Relaxed structures: Cmcm TiSi2(010) on P63/mmc Mg(0001)

11 cells of TiSi2(010) on 16 of Mg(0001), with [103] along [7-5-20]; the film is strained by +0.6% and −1.6% in the plane and +0.4% along its normal. The learned potential PET-MAD placed the film on the substrate, for up to three pairs of terminations. DFT then relaxed up to 6 Å on each side of the interface, with the rest of the substrate held and the rest of the film rigid, and the same atoms of each slab alone.

The interface (80 Mg, 88 Si and 44 Ti atoms), relaxed in r2SCAN+rVV10:
212
Lattice="-3.1418 10.8834 0 -12.567 0 0 0 0 38.4" pbc="T T F"
Mg -10.996 0.907 6.994
Mg -7.854 0.907 6.994
Mg -4.712 0.907 6.994
Mg -1.571 0.907 6.994
Mg -12.567 3.628 6.994
Mg -9.425 3.628 6.994
Mg -6.283 3.628 6.994
Mg -3.142 3.628 6.994
Mg -14.138 6.349 6.994
Mg -10.996 6.349 6.994
Mg -7.854 6.349 6.994
Mg -4.713 6.349 6.994
Mg -12.567 9.07 6.994
Mg -9.425 9.07 6.994
Mg -6.283 9.07 6.994
Mg -3.142 9.07 6.994
Mg -12.566 1.813 9.61
Mg -9.424 1.813 9.61
Mg -6.282 1.813 9.61
Mg -3.14 1.813 9.61
Mg -10.995 4.534 9.61
Mg -7.853 4.534 9.61
Mg -4.711 4.534 9.61
Mg -1.57 4.534 9.61
Mg -12.566 7.255 9.61
Mg -9.424 7.255 9.61
Mg -6.282 7.255 9.61
Mg -3.14 7.255 9.61
Mg -14.137 9.975 9.61
Mg -10.995 9.975 9.61
Mg -7.853 9.975 9.61
Mg -4.711 9.975 9.61
Mg -10.996 0.907 12.207
Mg -7.854 0.907 12.207
Mg -4.713 0.907 12.207
Mg -1.571 0.907 12.207
Mg -12.567 3.628 12.207
Mg -9.425 3.628 12.207
Mg -6.283 3.628 12.207
Mg -3.142 3.628 12.207
Mg -14.138 6.349 12.207
Mg -10.996 6.349 12.207
Mg -7.854 6.349 12.207
Mg -4.713 6.349 12.207
Mg -12.567 9.069 12.207
Mg -9.425 9.069 12.207
Mg -6.284 9.069 12.207
Mg -3.142 9.069 12.207
Mg -9.459 1.853 14.744
Mg -1.57 4.5 14.745
Mg -12.584 7.187 14.744
Mg -6.314 7.273 14.748
Mg -14.136 9.937 14.722
Mg -11.022 10.039 14.715
Mg -7.87 10.005 14.736
Mg -12.543 1.779 14.751
Mg -6.261 1.848 14.766
Mg -3.095 1.81 14.753
Mg -11.002 4.53 14.786
Mg -4.693 4.546 14.764
Mg -7.851 4.562 14.812
Mg -3.172 7.233 14.752
Mg -9.457 7.31 14.786
Mg -4.721 9.949 14.781
Mg -7.914 1.146 17.236
Mg -12.435 8.89 17.151
Mg -10.888 0.662 17.311
Mg -4.569 0.936 17.296
Mg -12.619 3.509 17.343
Mg -14.277 6.282 17.314
Mg -3.039 8.985 17.314
Mg -6.439 9.102 17.33
Mg -9.527 9.429 17.306
Mg -1.408 0.788 17.36
Mg -3.112 3.575 17.363
Mg -9.448 3.702 17.383
Mg -6.139 3.67 17.366
Mg -10.938 6.307 17.363
Mg -4.86 6.392 17.353
Mg -7.891 6.53 17.365
Si -12.234 1.619 19.372
Si -4.561 2.497 19.441
Si -1.609 4.56 19.381
Si -6.537 5.412 19.406
Si -3.607 7.487 19.449
Si -8.489 8.356 19.441
Si -13.446 9.514 19.445
Si -5.677 10.441 19.5
Si -7.359 0.48 19.717
Si -9.375 3.489 20.014
Si -11.386 6.491 19.957
Ti -2.104 2.056 20.142
Ti -4.085 4.981 20.131
Ti -6.071 7.907 20.137
Ti -9.799 1.05 20.184
Ti -6.962 2.959 20.201
Ti -11.789 4.038 20.22
Ti -8.955 5.937 20.196
Ti -13.791 7.028 20.212
Ti -10.964 8.933 20.156
Ti -3.257 10.004 20.177
Ti -8.092 10.861 20.166
Si -11.242 0.049 22.145
Si -1.103 0.554 22.114
Si -3.522 1.03 22.122
Si -5.94 1.51 22.123
Si -13.241 3.018 22.14
Si -3.095 3.511 22.108
Si -5.514 3.993 22.127
Si -2.668 5.984 22.132
Si -5.087 6.464 22.106
Si -7.513 6.96 22.131
Si -9.944 7.462 22.133
Si -14.816 8.47 22.121
Si -4.666 8.947 22.127
Si -7.085 9.425 22.105
Si -9.519 9.921 22.14
Si -11.954 10.425 22.12
Si -8.374 2.006 22.187
Si -10.816 2.511 22.155
Si -7.938 4.487 22.151
Si -10.377 4.988 22.209
Si -12.818 5.492 22.153
Si -12.383 7.972 22.177
Ti -7.377 0.525 24.161
Ti -12.24 1.528 24.169
Ti -4.519 2.515 24.154
Ti -9.377 3.5 24.177
Ti -1.672 4.493 24.165
Ti -6.516 5.484 24.16
Ti -11.377 6.48 24.172
Ti -3.668 7.462 24.154
Ti -8.516 8.445 24.16
Ti -13.379 9.449 24.169
Ti -5.667 10.43 24.15
Si -4.951 0.041 24.755
Si -9.807 1.03 24.755
Si -2.095 2.02 24.755
Si -6.95 3.009 24.755
Si -11.806 3.999 24.755
Si -4.094 4.988 24.755
Si -8.95 5.978 24.755
Si -13.805 6.967 24.755
Si -6.094 7.956 24.755
Si -10.949 8.946 24.755
Si -3.237 9.935 24.755
Si -1.095 0.536 26.323
Si -5.95 1.526 26.323
Si -10.806 2.515 26.323
Si -3.094 3.505 26.323
Si -7.949 4.494 26.323
Si -12.805 5.484 26.323
Si -5.093 6.473 26.323
Si -9.949 7.462 26.323
Si -14.804 8.452 26.323
Si -7.093 9.441 26.323
Si -11.948 10.431 26.323
Ti -11.234 0.041 26.907
Ti -3.522 1.031 26.907
Ti -8.378 2.02 26.907
Ti -13.233 3.009 26.907
Ti -5.522 3.999 26.907
Ti -10.377 4.988 26.907
Ti -2.665 5.978 26.907
Ti -7.521 6.967 26.907
Ti -12.376 7.956 26.907
Ti -4.665 8.946 26.907
Ti -9.52 9.935 26.907
Si -4.949 0.046 28.932
Si -7.377 0.539 28.899
Si -9.804 1.036 28.932
Si -12.232 1.529 28.899
Si -2.093 2.025 28.932
Si -4.52 2.518 28.899
Si -6.948 3.015 28.932
Si -9.376 3.508 28.899
Si -11.804 4.004 28.932
Si -1.664 4.497 28.899
Si -4.092 4.994 28.932
Si -6.52 5.486 28.899
Si -8.948 5.983 28.932
Si -11.375 6.476 28.899
Si -13.803 6.972 28.932
Si -3.664 7.465 28.899
Si -6.091 7.962 28.932
Si -8.519 8.455 28.899
Si -10.947 8.951 28.932
Si -13.375 9.444 28.899
Si -3.235 9.941 28.932
Si -5.663 10.433 28.899
Ti -1.097 0.537 30.881
Ti -5.953 1.527 30.881
Ti -10.808 2.516 30.881
Ti -3.097 3.505 30.881
Ti -7.952 4.495 30.881
Ti -12.808 5.484 30.881
Ti -5.096 6.474 30.881
Ti -9.951 7.463 30.881
Ti -14.807 8.452 30.881
Ti -7.095 9.442 30.881
Ti -11.951 10.431 30.881
Si -11.236 0.042 31.489
Si -3.525 1.031 31.489
Si -8.38 2.02 31.489
Si -13.236 3.01 31.489
Si -5.524 3.999 31.489
Si -10.379 4.989 31.489
Si -2.668 5.978 31.489
Si -7.523 6.967 31.489
Si -12.379 7.957 31.489
Si -4.667 8.946 31.489
Si -9.523 9.935 31.489

The strained slab of Cmcm TiSi2(010) alone (88 Si and 44 Ti atoms), relaxed in r2SCAN+rVV10:
132
Lattice="-3.1418 10.8834 0 -12.567 0 0 0 0 25.6" pbc="T T F"
Si -7.38 0.535 6.938
Si -12.235 1.525 6.938
Si -4.523 2.514 6.938
Si -9.379 3.504 6.938
Si -1.667 4.493 6.938
Si -6.523 5.482 6.938
Si -11.378 6.472 6.938
Si -3.666 7.461 6.938
Si -8.522 8.45 6.938
Si -13.377 9.44 6.938
Si -5.666 10.429 6.938
Ti -4.952 0.041 7.445
Ti -9.807 1.03 7.445
Ti -2.096 2.019 7.446
Ti -6.951 3.009 7.446
Ti -11.807 3.998 7.446
Ti -4.095 4.988 7.445
Ti -8.95 5.977 7.445
Ti -13.806 6.966 7.445
Ti -6.094 7.956 7.445
Ti -10.95 8.945 7.445
Ti -3.238 9.935 7.445
Si -11.235 0.041 9.425
Si -1.096 0.535 9.403
Si -3.524 1.03 9.425
Si -5.952 1.525 9.403
Si -8.379 2.019 9.425
Si -10.807 2.514 9.403
Si -13.235 3.009 9.425
Si -3.095 3.504 9.403
Si -5.523 3.998 9.425
Si -7.951 4.493 9.403
Si -10.378 4.988 9.425
Si -12.806 5.482 9.403
Si -2.667 5.977 9.425
Si -5.095 6.472 9.403
Si -7.522 6.966 9.425
Si -9.95 7.461 9.403
Si -12.378 7.956 9.425
Si -14.806 8.45 9.403
Si -4.666 8.945 9.425
Si -7.094 9.44 9.403
Si -9.522 9.935 9.425
Si -11.95 10.429 9.403
Ti -7.38 0.535 11.412
Ti -12.235 1.525 11.412
Ti -4.524 2.514 11.412
Ti -9.379 3.503 11.412
Ti -1.668 4.493 11.412
Ti -6.523 5.482 11.412
Ti -11.378 6.472 11.412
Ti -3.667 7.461 11.412
Ti -8.522 8.45 11.412
Ti -13.378 9.44 11.412
Ti -5.666 10.429 11.412
Si -4.952 0.04 12.021
Si -9.808 1.03 12.021
Si -2.096 2.019 12.021
Si -6.952 3.008 12.021
Si -11.807 3.998 12.021
Si -4.095 4.987 12.021
Si -8.951 5.977 12.021
Si -13.806 6.966 12.021
Si -6.095 7.955 12.021
Si -10.95 8.945 12.021
Si -3.239 9.934 12.021
Si -1.096 0.536 13.589
Si -5.951 1.525 13.589
Si -10.807 2.514 13.589
Si -3.095 3.504 13.589
Si -7.951 4.493 13.589
Si -12.806 5.483 13.589
Si -5.095 6.472 13.589
Si -9.95 7.461 13.589
Si -14.805 8.451 13.589
Si -7.094 9.44 13.589
Si -11.949 10.43 13.589
Ti -11.235 0.04 14.174
Ti -3.524 1.03 14.174
Ti -8.379 2.019 14.174
Ti -13.234 3.009 14.174
Ti -5.523 3.998 14.174
Ti -10.378 4.987 14.174
Ti -2.667 5.977 14.174
Ti -7.522 6.966 14.174
Ti -12.377 7.955 14.174
Ti -4.666 8.945 14.174
Ti -9.521 9.934 14.174
Si -4.95 0.046 16.198
Si -7.378 0.538 16.166
Si -9.806 1.035 16.198
Si -12.233 1.528 16.166
Si -2.094 2.024 16.198
Si -4.522 2.517 16.166
Si -6.949 3.014 16.198
Si -9.377 3.507 16.166
Si -11.805 4.003 16.198
Si -1.666 4.496 16.166
Si -4.093 4.993 16.198
Si -6.521 5.485 16.166
Si -8.949 5.982 16.198
Si -11.376 6.475 16.166
Si -13.804 6.971 16.198
Si -3.665 7.464 16.166
Si -6.093 7.961 16.198
Si -8.52 8.454 16.166
Si -10.948 8.95 16.198
Si -13.376 9.443 16.166
Si -3.236 9.94 16.198
Si -5.664 10.432 16.166
Ti -1.099 0.536 18.147
Ti -5.954 1.526 18.147
Ti -10.809 2.515 18.147
Ti -3.098 3.505 18.147
Ti -7.953 4.494 18.147
Ti -12.809 5.483 18.147
Ti -5.097 6.473 18.147
Ti -9.953 7.462 18.147
Ti -14.808 8.452 18.147
Ti -7.097 9.441 18.147
Ti -11.952 10.43 18.147
Si -11.238 0.041 18.755
Si -3.526 1.03 18.755
Si -8.381 2.019 18.755
Si -13.237 3.009 18.755
Si -5.525 3.998 18.755
Si -10.381 4.988 18.755
Si -2.669 5.977 18.755
Si -7.524 6.966 18.755
Si -12.38 7.956 18.755
Si -4.668 8.945 18.755
Si -9.524 9.935 18.755

The interface (80 Mg, 88 Si and 44 Ti atoms), relaxed in r2SCAN+rVV10:
212
Lattice="-3.1418 10.8834 0 -12.567 0 0 0 0 38.4" pbc="T T F"
Mg -10.996 0.907 7.103
Mg -7.854 0.907 7.103
Mg -4.712 0.907 7.103
Mg -1.571 0.907 7.103
Mg -12.567 3.628 7.103
Mg -9.425 3.628 7.103
Mg -6.283 3.628 7.103
Mg -3.142 3.628 7.103
Mg -14.138 6.349 7.103
Mg -10.996 6.349 7.103
Mg -7.854 6.349 7.103
Mg -4.713 6.349 7.103
Mg -12.567 9.07 7.103
Mg -9.425 9.07 7.103
Mg -6.283 9.07 7.103
Mg -3.142 9.07 7.103
Mg -12.566 1.813 9.72
Mg -9.424 1.813 9.72
Mg -6.282 1.813 9.72
Mg -3.14 1.813 9.72
Mg -10.995 4.534 9.72
Mg -7.853 4.534 9.72
Mg -4.711 4.534 9.72
Mg -1.57 4.534 9.72
Mg -12.566 7.255 9.72
Mg -9.424 7.255 9.72
Mg -6.282 7.255 9.72
Mg -3.14 7.255 9.72
Mg -14.137 9.975 9.72
Mg -10.995 9.975 9.72
Mg -7.853 9.975 9.72
Mg -4.711 9.975 9.72
Mg -10.996 0.907 12.317
Mg -7.854 0.907 12.317
Mg -4.713 0.907 12.317
Mg -1.571 0.907 12.317
Mg -12.567 3.628 12.317
Mg -9.425 3.628 12.317
Mg -6.283 3.628 12.317
Mg -3.142 3.628 12.317
Mg -14.138 6.349 12.317
Mg -10.996 6.349 12.317
Mg -7.854 6.349 12.317
Mg -4.713 6.349 12.317
Mg -12.567 9.069 12.317
Mg -9.425 9.069 12.317
Mg -6.284 9.069 12.317
Mg -3.142 9.069 12.317
Mg -3.155 1.784 14.808
Mg -4.713 4.519 14.833
Mg -3.118 7.229 14.834
Mg -4.703 9.937 14.814
Mg -12.573 1.83 14.917
Mg -6.3 1.823 14.874
Mg -7.874 4.543 14.89
Mg -1.562 4.527 14.852
Mg -9.432 7.276 14.912
Mg -6.265 7.251 14.853
Mg -11.014 10.007 14.932
Mg -7.849 9.984 14.868
Mg -9.466 1.847 14.953
Mg -11.019 4.566 14.979
Mg -12.553 7.279 14.979
Mg -14.136 9.995 14.984
Mg -1.664 0.698 17.293
Mg -3.116 3.423 17.316
Mg -6.282 3.813 17.427
Mg -4.632 6.207 17.398
Mg -14.242 6.265 17.438
Mg -7.773 6.537 17.396
Mg -3.29 8.894 17.375
Mg -6.274 9.056 17.428
Mg -9.317 9.235 17.433
Mg -7.769 1.003 17.475
Mg -4.758 1.022 17.453
Mg -12.709 3.641 17.636
Mg -9.312 3.619 17.619
Mg -11.133 0.939 17.782
Mg -10.879 6.291 17.771
Mg -12.571 9.046 17.82
Ti -1.238 1.666 19.919
Ti -6.164 2.458 19.9
Ti -3.285 4.624 19.872
Ti -8.195 5.423 19.945
Ti -5.314 7.537 19.854
Ti -7.3 10.429 19.864
Ti -9.056 0.529 20
Ti -11.006 3.552 20.006
Ti -12.956 6.571 19.989
Si -2.844 7.089 20.049
Ti -10.219 8.41 19.99
Ti -14.926 9.573 19.972
Si -4.825 10.033 19.998
Si -6.609 0.005 20.087
Si -3.702 2.079 20.136
Si -7.764 7.944 20.118
Si -5.738 5.008 20.17
Si -8.588 2.99 20.323
Si -13.426 4.102 20.339
Si -11.431 1.106 20.494
Si -10.58 5.988 20.484
Si -12.577 8.988 20.54
Si -2.704 0.573 21.816
Si -4.717 3.54 21.843
Si -3.874 8.523 21.82
Si -7.551 1.506 21.915
Si -1.904 5.593 21.897
Si -6.732 6.505 21.853
Si -8.723 9.461 21.861
Si -12.456 2.598 22.015
Si -9.557 4.492 22.013
Si -11.574 7.487 22.078
Si -13.582 10.487 22.08
Ti -0.31 0.094 22.635
Ti -5.13 1.062 22.593
Ti -2.31 3.066 22.609
Ti -7.133 4.022 22.613
Ti -4.312 6.029 22.593
Ti -9.135 6.997 22.639
Ti -6.296 8.985 22.586
Ti -9.998 2.059 22.658
Ti -12.019 5.032 22.654
Ti -14.024 8.009 22.651
Ti -11.137 9.965 22.658
Si -6.568 0.082 24.615
Si -9.001 0.576 24.604
Si -11.441 1.073 24.634
Si -1.305 1.568 24.582
Si -3.723 2.06 24.601
Si -6.142 2.551 24.572
Si -8.568 3.048 24.625
Si -11.007 3.546 24.604
Si -13.447 4.042 24.623
Si -3.302 4.539 24.571
Si -5.721 5.029 24.602
Si -8.141 5.521 24.585
Si -10.574 6.017 24.634
Si -13.015 6.514 24.601
Si -2.881 7.008 24.612
Si -5.298 7.506 24.565
Si -7.716 7.999 24.607
Si -10.141 8.491 24.598
Si -12.579 8.986 24.639
Si -15.016 9.482 24.595
Si -4.873 9.974 24.604
Si -7.29 10.47 24.565
Ti -2.724 0.577 26.593
Ti -7.579 1.567 26.593
Ti -12.435 2.556 26.593
Ti -4.723 3.545 26.593
Ti -9.579 4.535 26.593
Ti -1.867 5.524 26.593
Ti -6.722 6.514 26.593
Ti -11.578 7.503 26.593
Ti -3.866 8.492 26.593
Ti -8.722 9.482 26.593
Ti -13.577 10.471 26.593
Si -0.295 0.082 27.224
Si -5.151 1.071 27.224
Si -10.006 2.06 27.224
Si -2.295 3.05 27.224
Si -7.15 4.039 27.224
Si -12.006 5.029 27.224
Si -4.294 6.018 27.224
Si -9.15 7.007 27.224
Si -14.005 7.997 27.224
Si -6.293 8.986 27.224
Si -11.149 9.975 27.224
Si -9.008 0.578 28.828
Si -1.297 1.568 28.828
Si -6.152 2.557 28.828
Si -11.008 3.547 28.828
Si -3.296 4.536 28.828
Si -8.151 5.525 28.828
Si -13.007 6.515 28.828
Si -5.295 7.504 28.828
Si -10.151 8.493 28.828
Si -15.006 9.483 28.828
Si -7.295 10.472 28.828
Ti -6.58 0.082 29.337
Ti -11.435 1.072 29.337
Ti -3.724 2.061 29.337
Ti -8.579 3.051 29.337
Ti -13.435 4.04 29.337
Ti -5.723 5.029 29.337
Ti -10.578 6.019 29.337
Ti -2.867 7.008 29.337
Ti -7.722 7.997 29.337
Ti -12.578 8.987 29.337
Ti -4.866 9.976 29.337
Si -0.297 0.082 31.375
Si -2.728 0.58 31.353
Si -5.152 1.071 31.375
Si -7.583 1.57 31.353
Si -10.008 2.061 31.375
Si -12.439 2.559 31.353
Si -2.296 3.05 31.375
Si -4.727 3.549 31.353
Si -7.152 4.04 31.375
Si -9.583 4.538 31.353
Si -12.007 5.029 31.375
Si -1.871 5.527 31.353
Si -4.295 6.018 31.375
Si -6.726 6.517 31.353
Si -9.151 7.008 31.375
Si -11.582 7.506 31.353
Si -14.006 7.997 31.375
Si -3.87 8.496 31.353
Si -6.295 8.986 31.375
Si -8.726 9.485 31.353
Si -11.15 9.976 31.375
Si -13.581 10.474 31.353

The strained slab of Cmcm TiSi2(010) alone (88 Si and 44 Ti atoms), relaxed in r2SCAN+rVV10:
132
Lattice="-3.1418 10.8834 0 -12.567 0 0 0 0 25.6" pbc="T T F"
Si -13.439 4.051 6.488
Si -12.576 8.969 6.489
Si -4.85 9.988 6.728
Ti -9.022 0.517 7.029
Ti -1.285 1.598 7.007
Ti -11.052 3.556 7.038
Ti -3.263 4.52 7.034
Ti -13.016 6.511 6.987
Ti -5.288 7.529 7.046
Ti -10.194 8.507 7.041
Ti -14.979 9.47 7.02
Ti -6.163 2.574 7.068
Si -8.599 3.028 7.103
Si -5.72 5.033 7.106
Ti -8.155 5.492 7.072
Ti -7.269 10.449 7.058
Si -6.586 0.078 7.397
Si -7.727 7.989 7.372
Si -11.442 1.065 7.535
Si -3.712 2.057 7.466
Si -10.602 6.019 7.488
Si -2.857 7.006 7.525
Si -2.65 0.465 8.923
Si -12.52 2.686 8.93
Si -1.782 5.385 8.916
Si -11.675 7.63 8.908
Si -3.933 8.608 8.939
Si -13.502 10.332 8.931
Si -7.615 1.605 8.975
Si -4.754 3.594 8.99
Si -9.558 4.471 8.995
Si -6.699 6.469 8.975
Si -8.722 9.474 9.028
Ti -0.243 0.123 9.722
Ti -5.142 1.073 9.69
Ti -10.046 2.027 9.699
Ti -2.349 2.991 9.733
Ti -7.155 4.036 9.723
Ti -11.96 5.086 9.735
Ti -4.261 6.04 9.695
Ti -9.173 6.997 9.687
Ti -14.071 7.94 9.734
Ti -6.326 8.948 9.73
Ti -11.112 10.014 9.736
Si -6.583 0.082 11.709
Si -9.015 0.572 11.676
Si -11.439 1.068 11.711
Si -1.296 1.562 11.678
Si -3.724 2.054 11.709
Si -6.154 2.553 11.674
Si -8.587 3.041 11.703
Si -11.013 3.54 11.674
Si -13.438 4.037 11.699
Si -3.296 4.532 11.672
Si -5.722 5.03 11.701
Si -8.157 5.518 11.674
Si -10.586 6.018 11.711
Si -13.012 6.51 11.68
Si -2.869 7.004 11.712
Si -5.294 7.5 11.675
Si -7.727 7.987 11.705
Si -10.156 8.486 11.675
Si -12.584 8.978 11.701
Si -15.008 9.478 11.676
Si -4.866 9.977 11.7
Si -7.294 10.468 11.675
Ti -2.728 0.573 13.691
Ti -7.583 1.562 13.691
Ti -12.438 2.552 13.691
Ti -4.727 3.541 13.691
Ti -9.582 4.531 13.691
Ti -1.871 5.52 13.691
Ti -6.726 6.509 13.691
Ti -11.582 7.499 13.691
Ti -3.87 8.488 13.691
Ti -8.726 9.478 13.691
Ti -13.581 10.467 13.691
Si -0.299 0.077 14.322
Si -5.155 1.067 14.322
Si -10.01 2.056 14.322
Si -2.299 3.046 14.322
Si -7.154 4.035 14.322
Si -12.009 5.024 14.322
Si -4.298 6.014 14.322
Si -9.153 7.003 14.322
Si -14.009 7.992 14.322
Si -6.297 8.982 14.322
Si -11.153 9.971 14.322
Si -9.012 0.574 15.926
Si -1.3 1.564 15.926
Si -6.156 2.553 15.926
Si -11.011 3.542 15.926
Si -3.3 4.532 15.926
Si -8.155 5.521 15.926
Si -13.011 6.511 15.926
Si -5.299 7.5 15.926
Si -10.154 8.489 15.926
Si -15.01 9.479 15.926
Si -7.298 10.468 15.926
Ti -6.584 0.078 16.435
Ti -11.439 1.068 16.435
Ti -3.728 2.057 16.435
Ti -8.583 3.046 16.435
Ti -13.438 4.036 16.435
Ti -5.727 5.025 16.435
Ti -10.582 6.014 16.435
Ti -2.871 7.004 16.435
Ti -7.726 7.993 16.435
Ti -12.581 8.983 16.435
Ti -4.87 9.972 16.435
Si -0.3 0.078 18.473
Si -2.732 0.576 18.451
Si -5.156 1.067 18.473
Si -7.587 1.566 18.451
Si -10.011 2.057 18.473
Si -12.443 2.555 18.451
Si -2.3 3.046 18.473
Si -4.731 3.544 18.451
Si -7.155 4.035 18.473
Si -9.586 4.534 18.451
Si -12.011 5.025 18.473
Si -1.875 5.523 18.451
Si -4.299 6.014 18.473
Si -6.73 6.513 18.451
Si -9.155 7.003 18.473
Si -11.586 7.502 18.451
Si -14.01 7.993 18.473
Si -3.874 8.491 18.451
Si -6.298 8.982 18.473
Si -8.73 9.481 18.451
Si -11.154 9.972 18.473
Si -13.585 10.47 18.451

The interface (80 Mg, 88 Si and 44 Ti atoms), relaxed in r2SCAN+rVV10:
212
Lattice="-3.1418 10.8834 0 -12.567 0 0 0 0 38.4" pbc="T T F"
Mg -10.996 0.907 7.201
Mg -7.854 0.907 7.201
Mg -4.712 0.907 7.201
Mg -1.571 0.907 7.201
Mg -12.567 3.628 7.201
Mg -9.425 3.628 7.201
Mg -6.283 3.628 7.201
Mg -3.142 3.628 7.201
Mg -14.138 6.349 7.201
Mg -10.996 6.349 7.201
Mg -7.854 6.349 7.201
Mg -4.713 6.349 7.201
Mg -12.567 9.07 7.201
Mg -9.425 9.07 7.201
Mg -6.283 9.07 7.201
Mg -3.142 9.07 7.201
Mg -12.566 1.813 9.817
Mg -9.424 1.813 9.817
Mg -6.282 1.813 9.817
Mg -3.14 1.813 9.817
Mg -10.995 4.534 9.817
Mg -7.853 4.534 9.817
Mg -4.711 4.534 9.817
Mg -1.57 4.534 9.817
Mg -12.566 7.255 9.817
Mg -9.424 7.255 9.817
Mg -6.282 7.255 9.817
Mg -3.14 7.255 9.817
Mg -14.137 9.975 9.817
Mg -10.995 9.975 9.817
Mg -7.853 9.975 9.817
Mg -4.711 9.975 9.817
Mg -10.996 0.907 12.414
Mg -7.854 0.907 12.414
Mg -4.713 0.907 12.414
Mg -1.571 0.907 12.414
Mg -12.567 3.628 12.414
Mg -9.425 3.628 12.414
Mg -6.283 3.628 12.414
Mg -3.142 3.628 12.414
Mg -14.138 6.349 12.414
Mg -10.996 6.349 12.414
Mg -7.854 6.349 12.414
Mg -4.713 6.349 12.414
Mg -12.567 9.069 12.414
Mg -9.425 9.069 12.414
Mg -6.284 9.069 12.414
Mg -3.142 9.069 12.414
Mg -9.446 1.769 14.928
Mg -6.32 1.844 14.94
Mg -7.865 4.546 14.944
Mg -9.426 7.242 14.945
Mg -3.138 7.254 14.941
Mg -11.007 9.941 14.942
Mg -7.886 10.017 14.931
Mg -12.532 1.79 14.987
Mg -3.136 1.839 14.969
Mg -11.008 4.491 14.953
Mg -1.553 4.519 14.96
Mg -4.709 4.571 14.973
Mg -12.546 7.211 14.986
Mg -6.295 7.301 14.951
Mg -14.095 9.94 14.993
Mg -4.712 9.992 14.95
Mg -7.917 0.822 17.398
Mg -4.755 1.03 17.414
Mg -9.411 3.471 17.38
Mg -6.24 3.692 17.446
Mg -7.811 6.363 17.441
Mg -9.443 9.05 17.419
Mg -3.163 9.063 17.416
Mg -1.552 0.919 17.469
Mg -3.152 3.704 17.515
Mg -10.873 6.128 17.48
Mg -14.224 6.337 17.468
Mg -4.788 6.505 17.51
Mg -6.379 9.24 17.454
Mg -11.006 0.733 17.637
Mg -12.658 3.57 17.586
Mg -12.466 8.816 17.609
Si -4.426 2.923 19.845
Si -9.618 1.537 19.87
Si -12.093 2.002 19.902
Si -1.971 2.455 19.861
Si -11.634 4.505 19.914
Si -1.515 4.935 19.877
Si -3.956 5.404 19.895
Si -6.396 5.895 19.85
Si -8.85 6.438 19.933
Si -13.671 7.452 19.909
Si -3.529 7.886 19.881
Si -8.356 8.88 19.898
Si -10.8 9.437 19.875
Si -13.258 9.951 19.936
Si -3.119 10.397 19.869
Si -5.552 10.843 19.883
Si -4.825 0.459 20.01
Si -7.211 0.992 19.958
Si -6.85 3.442 20.013
Si -9.242 3.992 19.974
Si -11.268 6.988 19.963
Si -5.952 8.367 19.96
Ti -8.673 0.004 21.941
Ti -0.955 0.988 21.917
Ti -10.675 2.973 21.94
Ti -2.957 3.956 21.915
Ti -12.676 5.94 21.935
Ti -4.957 6.924 21.933
Ti -9.814 7.919 21.942
Ti -14.671 8.906 21.926
Ti -5.813 1.98 21.965
Ti -7.817 4.95 21.956
Ti -6.958 9.893 21.955
Si -11.1 0.497 22.535
Si -3.378 1.487 22.542
Si -13.103 3.463 22.534
Si -5.381 4.455 22.544
Si -2.535 6.43 22.537
Si -7.385 7.421 22.548
Si -12.244 8.414 22.547
Si -4.528 9.4 22.538
Si -8.248 2.473 22.563
Si -10.247 5.444 22.558
Si -9.389 10.387 22.559
Si -2.385 0.001 24.129
Si -7.247 0.988 24.143
Si -12.102 1.979 24.121
Si -4.383 2.97 24.133
Si -9.247 3.958 24.14
Si -1.534 4.946 24.123
Si -6.385 5.937 24.135
Si -11.245 6.928 24.134
Si -3.53 7.915 24.125
Si -8.387 8.903 24.138
Si -13.245 9.896 24.126
Ti -4.817 0.495 24.729
Ti -9.672 1.484 24.729
Ti -1.961 2.474 24.729
Ti -6.816 3.463 24.729
Ti -11.672 4.452 24.729
Ti -3.96 5.442 24.729
Ti -8.816 6.431 24.729
Ti -13.671 7.421 24.729
Ti -5.959 8.41 24.729
Ti -10.815 9.399 24.729
Ti -3.103 10.389 24.729
Si -8.673 0 26.711
Si -11.101 0.496 26.723
Si -0.961 0.989 26.711
Si -3.389 1.486 26.723
Si -5.817 1.978 26.711
Si -8.245 2.475 26.723
Si -10.672 2.968 26.711
Si -13.1 3.464 26.723
Si -2.961 3.957 26.711
Si -5.388 4.454 26.723
Si -7.816 4.947 26.711
Si -10.244 5.443 26.723
Si -12.671 5.936 26.711
Si -2.532 6.433 26.723
Si -4.96 6.925 26.711
Si -7.388 7.422 26.723
Si -9.815 7.915 26.711
Si -12.243 8.411 26.723
Si -14.671 8.904 26.711
Si -4.532 9.401 26.723
Si -6.959 9.894 26.711
Si -9.387 10.39 26.723
Ti -2.391 0 28.676
Ti -7.246 0.989 28.676
Ti -12.101 1.979 28.676
Ti -4.39 2.968 28.676
Ti -9.245 3.957 28.676
Ti -1.534 4.947 28.676
Ti -6.389 5.936 28.676
Ti -11.245 6.926 28.676
Ti -3.533 7.915 28.676
Ti -8.388 8.904 28.676
Ti -13.244 9.894 28.676
Si -4.818 0.493 29.359
Si -9.673 1.483 29.359
Si -1.962 2.472 29.359
Si -6.817 3.462 29.359
Si -11.673 4.451 29.359
Si -3.961 5.44 29.359
Si -8.816 6.43 29.359
Si -13.672 7.419 29.359
Si -5.96 8.408 29.359
Si -10.816 9.398 29.359
Si -3.104 10.387 29.359
Si -0.966 0.988 31.079
Si -5.821 1.978 31.079
Si -10.677 2.967 31.079
Si -2.965 3.956 31.079
Si -7.821 4.946 31.079
Si -12.676 5.935 31.079
Si -4.965 6.925 31.079
Si -9.82 7.914 31.079
Si -14.676 8.903 31.079
Si -6.964 9.893 31.079
Si -11.819 10.882 31.079
Ti -11.103 0.493 31.286
Ti -3.391 1.482 31.286
Ti -8.247 2.472 31.286
Ti -13.102 3.461 31.286
Ti -5.391 4.451 31.286
Ti -10.246 5.44 31.286
Ti -2.535 6.429 31.286
Ti -7.39 7.419 31.286
Ti -12.246 8.408 31.286
Ti -4.534 9.398 31.286
Ti -9.389 10.387 31.286
